Relaxed crystal structures

Hg3O2F2 (P42/mbc), relaxed in r2SCAN:
{"group": "P4_2/mbc", "cell": {"a": 6.809, "c": 10.991}, "sites": [["Hg", "4d", 0, 0.5, 0.25], ["Hg", "8h", 0.2382, 0.0663, 0], ["F", "8g", 0.2084, 0.7084, 0.25], ["O", "8h", 0.0934, 0.3214, 0]]}

Na4Se2S (P42/mcm), relaxed in r2SCAN:
{"group": "P4_2/mcm", "cell": {"a": 5.831, "c": 9.547}, "sites": [["Na", "4e", 0, 0.5, 0.25], ["Na", "4i", 0.1786, 0.1786, 0], ["Se", "4j", 0.3527, 0.3527, 0.5], ["S", "2b", 0, 0, 0.25]]}

K4Te2S (P42/mcm), relaxed in r2SCAN:
{"group": "P4_2/mcm", "cell": {"a": 6.722, "c": 11.039}, "sites": [["K", "4e", 0, 0.5, 0.25], ["K", "4i", 0.168, 0.168, 0], ["Te", "4j", 0.3523, 0.3523, 0.5], ["S", "2b", 0, 0, 0.25]]}

K4Bi2H (P42/mbc), relaxed in r2SCAN:
{"group": "P4_2/mbc", "cell": {"a": 9.659, "c": 11.025}, "sites": [["H", "4d", 0, 0.5, 0.25], ["K", "8g", 0.2274, 0.7274, 0.25], ["K", "8h", 0.1667, 0.4821, 0], ["Bi", "8h", 0.0092, 0.1525, 0]]}

Th(OH)2F2 (P42/mbc), relaxed in r2SCAN:
{"group": "P4_2/mbc", "cell": {"a": 6.734, "c": 8.347}, "sites": [["Th", "4d", 0, 0.5, 0.25], ["F", "8g", 0.2435, 0.7435, 0.25], ["O", "8h", 0.1722, 0.4587, 0], ["H", "8h", 0.2873, 0.3747, 0]]}
